Relaxed surfaces of Ba3In4O9 (R32)

Miller indices refer to the conventional cell with roughly a = 6.0 Å, c = 24.8 Å. A slab's termination, or an adsorbate's site, needn't be the most stable one. Unless it was free, the lattice is the bulk crystal's, which may come from another functional.

A (01-12) slab (9 Ba, 12 In and 27 O atoms), relaxed in r2SCAN with the first 16 atoms held:
48
Lattice="5.9101 0 0 0 8.8435 0 0 0 29.3699" pbc="T T F"
O 0.239 6.869 12.622
Ba 2.955 6.869 12.622
O 2.759 3.7 13.218
Ba 0 4.263 13.381
In 2.955 1.623 14.127
O 4.588 0.233 14.322
O 1.518 0.102 14.635
In 0 7.365 14.679
O 4.313 5.961 14.792
O 1.358 5.801 15.174
O 4.473 2.817 15.331
In 2.955 4.398 15.287
O 1.633 2.686 15.644
In 0 1.296 15.839
Ba 2.955 7.5 16.584
O 5.714 8.062 16.748
O 3.288 8.594 7.867
Ba 5.743 0.21 8.144
O 5.67 5.493 8.549
Ba 2.978 6.179 8.647
In 5.904 3.672 9.583
O 1.451 2.166 9.697
In 2.906 0.516 9.79
O 4.457 2.108 9.76
O 1.3 7.96 10.017
O 4.313 7.803 10.437
In 5.898 6.39 10.558
O 1.564 4.833 10.695
In 2.944 3.244 11.121
O 4.595 4.633 11.061
Ba 5.88 0.632 11.887
O 2.85 1.196 11.967
O 3.164 4.833 17.431
Ba 0.002 4.921 17.386
O 0.062 1.778 17.927
Ba 2.834 2.33 18.162
In 5.855 8.451 18.806
O 1.669 7.119 18.888
O 4.594 6.801 19.315
In 2.982 5.325 19.552
O 1.304 3.998 19.71
O 4.241 0.739 19.808
In 5.819 2.356 19.977
O 4.443 3.866 20.116
O 1.156 0.678 20.319
In 2.841 8.185 20.376
Ba 0.037 5.762 21.238
O 2.674 6.421 21.435

A (01-12) slab (18 Ba, 24 In and 54 O atoms), relaxed in r2SCAN with the first 36 atoms held:
96
Lattice="5.9101 0 0 0 17.687 0 0 0 29.9658" pbc="T T F"
O 0.239 6.869 12.622
Ba 2.955 6.869 12.622
O 0.239 15.712 12.622
Ba 2.955 15.712 12.622
O 2.759 3.7 13.218
O 2.759 12.544 13.218
Ba 0 4.263 13.381
Ba 0 13.106 13.381
In 2.955 1.623 14.127
In 2.955 10.466 14.127
O 4.588 0.233 14.322
O 4.588 9.077 14.322
O 1.518 0.102 14.635
O 1.518 8.946 14.635
In 0 7.365 14.679
In 0 16.208 14.679
O 4.313 5.961 14.792
O 4.313 14.805 14.792
O 1.358 5.801 15.174
O 1.358 14.645 15.174
O 4.473 2.817 15.331
In 2.955 4.398 15.287
O 4.473 11.66 15.331
In 2.955 13.241 15.287
O 1.633 2.686 15.644
O 1.633 11.529 15.644
In 0 1.296 15.839
In 0 10.14 15.839
Ba 2.955 7.5 16.584
Ba 2.955 16.343 16.584
O 5.714 8.062 16.748
O 5.714 16.906 16.748
Ba 0 4.894 17.344
O 3.194 4.894 17.344
Ba 0 13.737 17.344
O 3.194 13.737 17.344
O 3.32 17.484 7.858
Ba 5.756 0.273 8.115
O 5.612 14.251 8.538
O 5.706 5.413 8.564
Ba 2.985 15.024 8.589
Ba 3.03 5.964 8.849
In 5.82 12.436 9.545
In 0.001 3.654 9.647
O 4.142 11.087 9.645
O 1.525 2.207 9.673
In 2.912 0.489 9.796
O 4.505 2.074 9.848
O 1.561 7.853 9.991
In 2.893 9.425 10.008
O 1.247 16.842 9.957
O 1.307 11.027 10.127
O 4.306 7.805 10.297
O 4.287 16.594 10.436
In 0.033 6.464 10.476
In 0.003 15.207 10.532
O 1.676 13.831 10.616
O 1.529 4.819 10.766
O 4.511 4.701 11.007
In 2.944 3.211 11.149
In 2.913 12.19 11.141
O 4.695 13.422 11.109
Ba 5.817 9.465 11.83
Ba 5.882 0.592 11.895
O 2.819 1.169 11.979
O 3.025 10 12.044
O 0.07 10.606 17.922
O 5.774 1.75 17.987
Ba 2.927 2.327 18.071
Ba 2.862 11.141 18.136
In 5.868 8.416 18.825
In 5.899 17.395 18.817
O 1.74 7.184 18.857
O 1.556 15.905 18.959
O 4.485 15.787 19.2
O 4.631 6.775 19.349
In 2.958 5.399 19.434
O 1.332 4.012 19.53
In 2.988 14.142 19.49
O 1.351 12.801 19.669
O 4.262 9.579 19.839
O 4.202 3.764 20.008
In 5.848 11.181 19.958
O 4.516 12.753 19.975
O 1.55 0.845 20.118
In 5.867 2.43 20.17
O 4.481 0.712 20.293
O 1.187 9.519 20.321
In 2.956 16.952 20.318
In 2.865 8.17 20.421
Ba 0.075 14.642 21.116
Ba 0.03 5.582 21.376
O 2.657 6.355 21.427
O 2.751 15.193 21.402
Ba 2.801 2.646 21.851
O 0.364 3.122 22.108

A (02-27) slab (15 Ba, 20 In and 45 O atoms), relaxed in r2SCAN with the first 32 atoms held:
80
Lattice="5.9101 0 0 2.955 20.2209 0 0 0 26.4463" pbc="T T F"
O 4.473 1.004 11.813
O 4.313 4.187 12.023
O 2.759 10.955 12.03
In 2.955 19.627 11.953
O 1.633 0.803 12.087
In 2.955 2.551 12.14
Ba 5.91 16.886 12.061
In 5.91 5.578 12.241
Ba 2.955 14.175 12.191
O 6.15 14.175 12.191
O 4.588 7.326 12.294
Ba 5.91 11.464 12.321
O 1.358 3.942 12.358
In 2.955 8.723 12.429
O 2.759 17.395 12.351
O 1.518 7.126 12.568
O 4.473 9.602 13.879
In 5.91 8.005 14.018
Ba 2.955 5.264 14.126
O 4.313 12.786 14.088
O 8.669 19.554 14.095
O 1.633 9.402 14.152
In 2.955 11.15 14.205
O 3.194 2.553 14.256
Ba 5.91 2.553 14.256
In 5.91 14.177 14.306
O 5.714 5.773 14.416
O 7.268 12.541 14.423
O 4.588 15.925 14.359
Ba 5.91 20.063 14.386
In 2.955 17.322 14.494
O 7.428 15.725 14.633
O 5.591 13.753 7.897
O 3.296 16.958 7.97
O 3.501 7.133 8.095
In 2.728 8.951 8.058
O 3.883 10.706 8.073
Ba 2.97 14.42 8.096
O 6.825 9.904 8.306
Ba 5.741 17.327 8.329
In 5.769 11.715 8.396
Ba 5.534 7.945 9.614
O 7.426 12.591 9.686
O 2.732 2.214 9.938
O 7.213 15.809 9.888
In 2.956 11.132 9.989
In 2.901 17.241 10.02
O 6.168 5.532 10.094
In 5.89 14.17 10.051
Ba 2.84 5.665 10.204
O 4.657 12.364 10.21
Ba 5.934 2.83 10.252
O 2.999 8.941 10.254
O 4.305 15.582 10.288
O 7.341 18.859 10.278
O 4.441 18.796 10.404
In 2.944 0.165 10.47
In 5.898 16.615 15.988
O 4.375 18.139 15.967
O 7.388 18.105 16.018
O 5.443 7.841 16.174
Ba 3.006 13.955 16.181
In 2.922 19.702 16.238
O 1.383 1.053 16.299
O 1.428 4.067 16.339
O 3.245 11.243 16.339
Ba 5.89 11.168 16.286
In 2.959 2.454 16.447
O 4.559 1.076 16.547
O 4.343 4.21 16.458
In 5.926 5.638 16.453
O 5.692 14.544 16.512
Ba 2.892 8.785 16.564
O 1.717 6.587 17.634
In 3.037 5.026 17.955
Ba 5.97 2.58 18.153
O 6.721 9.643 18.233
In 5.982 7.838 18.295
O 4.853 6.132 18.434
O 2.833 3.075 18.573

A (01-15) slab (9 Ba, 12 In and 27 O atoms), relaxed in r2SCAN with the first 16 atoms held:
48
Lattice="5.9101 0 0 2.955 11.8039 0 0 0 26.1264" pbc="T T F"
O 7.268 9.805 11.438
In 5.91 11.436 11.609
O 1.633 1.343 11.967
O 4.473 1.099 12.201
In 5.91 2.695 12.344
O 5.714 4.963 12.342
Ba 2.955 5.413 12.717
O 3.194 8.105 13.063
Ba 5.91 8.105 13.063
Ba 2.955 10.797 13.41
In 2.955 1.711 13.783
O 5.714 11.247 13.784
O 1.518 3.308 13.925
O 4.588 3.063 14.159
In 5.91 4.774 14.517
O 7.268 6.405 14.689
O 0.563 1.913 7.795
In 5.694 3.705 8.071
O 6.856 5.419 8.405
O 3.887 4.603 8.5
O 2.616 8.46 8.775
In 2.825 6.367 8.891
Ba 5.925 9.119 9.093
Ba 2.589 2.447 9.428
O 6.178 11.797 9.491
Ba 5.796 0.148 9.659
O 5.958 3.293 10.241
O 4.514 7.023 10.289
In 5.927 5.504 10.362
O 1.738 6.655 10.802
In 2.959 8.487 10.954
O 4.312 10.102 11.075
O 4.312 6.108 15.051
In 2.959 7.723 15.172
O 7.648 9.555 15.324
O 4.514 9.188 15.837
In 5.927 10.706 15.764
O 3.003 1.113 15.886
Ba 2.841 4.258 16.467
O 6.178 4.414 16.635
Ba 5.544 1.959 16.698
Ba 5.925 7.091 17.034
In 2.825 9.843 17.235
O 2.616 7.75 17.351
O 3.887 11.607 17.626
O 6.856 10.791 17.721
In 2.739 0.701 18.055
O 3.518 2.493 18.332

A (10-14) slab (18 Ba, 24 In and 54 O atoms), relaxed in r2SCAN with the first 36 atoms held:
96
Lattice="10.6366 0 0 0 11.8201 0 0 0 27.5778" pbc="T T F"
Ba 3.284 2.955 11.826
O 3.284 5.671 11.826
Ba 3.284 8.865 11.826
O 3.284 11.581 11.826
In 5.338 0 12.332
In 5.338 5.91 12.332
O 7.496 0.196 12.665
O 0.541 4.392 12.744
O 7.496 6.106 12.665
O 0.541 10.302 12.744
O 0.758 1.322 13.004
O 0.758 7.233 13.004
Ba 7.092 2.955 13.089
Ba 7.092 8.865 13.089
In 9.559 0 13.25
In 9.559 5.91 13.25
O 4.793 1.597 13.63
O 4.793 7.507 13.63
O 5.059 4.552 13.948
O 5.059 10.462 13.948
In 0.293 2.955 14.328
In 0.293 8.865 14.328
Ba 2.759 0 14.489
Ba 2.759 5.91 14.489
O 9.093 4.277 14.574
O 9.093 10.188 14.574
O 9.311 1.437 14.834
O 9.311 7.347 14.834
O 2.355 3.151 14.913
O 2.355 9.061 14.913
In 4.513 2.955 15.246
In 4.513 8.865 15.246
Ba 6.568 0 15.752
O 6.568 2.716 15.752
Ba 6.568 5.91 15.752
O 6.568 8.626 15.752
O 0.588 2.554 7.366
Ba 10.216 0.359 8.121
O 0.853 9.985 8.322
In 2.445 8.855 8.419
O 4.408 9.174 8.383
In 2.247 2.771 8.477
O 4.33 2.891 8.581
Ba 9.762 4.183 8.752
O 7.082 10.988 8.839
O 7.239 4.939 8.876
Ba 4.435 0.066 9.015
Ba 4.133 5.697 9.214
O 8.231 2.124 9.36
In 6.339 3.116 9.497
In 6.295 9.117 9.493
O 1.907 1.02 9.59
O 1.752 4.404 9.663
O 8.097 8.172 9.701
O 1.986 7.476 9.856
In 7.746 0.338 10.427
In 7.641 6.275 10.43
Ba 10.29 8.837 10.492
O 5.658 7.22 10.596
O 5.831 1.358 10.696
O 9.797 11.633 10.808
O 9.766 6.033 10.873
O 5.601 4.196 11.108
O 5.588 10.09 11.164
In 1.253 5.772 11.252
In 1.248 0.137 11.356
In 8.602 8.991 16.223
In 8.599 2.828 16.321
O 4.273 7.142 16.424
O 4.243 1.237 16.461
O 0.088 3.073 16.709
O 0.057 8.687 16.759
O 4.021 10.225 16.881
O 4.195 4.267 16.98
In 2.212 3.322 17.147
Ba 10.2 5.88 17.071
In 2.107 9.206 17.15
O 7.865 4.523 17.723
O 8.102 1.458 17.913
O 1.755 5.22 17.875
O 7.944 9.899 17.975
In 3.513 0.165 18.08
In 3.555 6.165 18.087
O 1.62 10.994 18.214
Ba 5.721 2.745 18.364
Ba 5.42 8.932 18.56
O 2.617 1.988 18.703
O 2.765 8.036 18.74
Ba 0.09 1.236 18.826
O 5.523 11.761 18.992
In 7.607 11.644 19.096
In 7.404 5.906 19.154
O 5.44 6.219 19.202
O 8.988 7.048 19.227
Ba 10.274 9.231 19.45
O 9.263 11.422 20.209
